Relaxed point defects in IrCo2PtPd6 (P4/mmm)

Each is one defect in a periodic cell, named by the atoms that it adds and removes. Nearby atoms may have rearranged, and its site needn't be the most stable one. Unless it was free, the lattice is the bulk crystal's, which may come from another functional.

One interstitial H atom (Co16HIr8Pd48Pt8, net moment 60.6 μB), relaxed in r2SCAN with the lattice free:
81
Lattice="7.7565 -0.0005 0.0001 7.756 7.756 0.0002 -19.3899 -19.3899 18.9697" pbc="T T T"
Ir 5.82 1.939 0.256
Ir 9.698 5.817 0.256
Co 5.82 -0.196 1.7
Co 1.942 0.197 1.703
Co 3.685 1.941 1.703
Co 7.955 1.939 1.703
Co 9.699 3.682 1.704
Co 5.818 4.073 1.702
Co 7.563 5.817 1.7
Co 11.832 5.815 1.703
Pd 1.941 -1.94 3.312
Pd 5.819 1.939 3.312
Pt 0.001 -0.001 3.444
Pt 3.881 0.002 3.444
Pt 7.76 3.879 3.444
Pt 3.881 3.879 3.453
Pd -1.935 -1.937 3.602
Pd 1.941 1.939 3.611
Pd -1.927 -3.902 5.481
Pd 1.936 -3.845 5.488
Pd 0.026 -1.939 5.488
Pd 3.857 -1.93 5.481
Pd 1.937 -0.039 5.478
Pd 5.82 0.023 5.488
Pd 3.913 1.934 5.488
Pd 7.72 1.935 5.479
Pd -5.857 -5.86 7.43
Pd -1.927 -5.824 7.506
Pd -0.007 -3.872 7.494
Pd -3.834 -3.836 7.454
Pd -1.927 -1.929 7.481
Pd 1.935 -1.93 7.506
Pd -0.009 -0.011 7.494
Pd 3.887 -0.009 7.494
H -4.858 -4.86 8.477
Pd -7.762 -9.685 9.49
Pd -3.869 -9.686 9.49
Pd -5.82 -7.763 9.489
Pd -1.926 -7.765 9.491
Pd -3.834 -5.856 9.529
Pd -0.005 -5.822 9.489
Pd -1.927 -3.872 9.49
Pd 1.903 -3.836 9.529
Pd -11.625 -11.627 11.475
Pd -7.763 -11.63 11.484
Pd -9.691 -9.693 11.463
Pd -5.817 -9.684 11.498
Pd -7.754 -7.756 11.475
Pd -3.872 -7.766 11.484
Pd -5.819 -5.822 11.463
Pd -1.925 -5.82 11.498
Pd -11.656 -13.573 13.465
Pd -7.725 -13.573 13.474
Pd -5.814 -11.659 13.465
Pd -9.693 -11.607 13.473
Pd -7.781 -9.693 13.473
Pd -3.848 -9.696 13.473
Pd -1.934 -7.783 13.473
Pd -5.814 -7.728 13.474
Pd -9.693 -13.573 15.351
Pd -5.815 -9.695 15.351
Pt -15.51 -15.512 15.512
Pt -11.631 -15.511 15.509
Pt -11.632 -11.635 15.509
Pt -7.753 -11.634 15.509
Pd -13.57 -13.573 15.64
Pd -9.693 -9.695 15.641
Co -15.314 -17.452 17.255
Co -11.826 -17.451 17.253
Co -13.569 -15.708 17.254
Co -9.693 -15.316 17.255
Co -11.436 -13.573 17.254
Co -7.949 -13.572 17.254
Co -9.692 -11.829 17.253
Co -5.814 -11.439 17.254
Ir -17.449 -17.451 18.7
Ir -13.571 -13.573 18.7
Ir -15.51 -15.512 18.961
Ir -11.631 -15.512 18.964
Ir -11.631 -11.633 18.962
Ir -7.754 -11.634 18.964
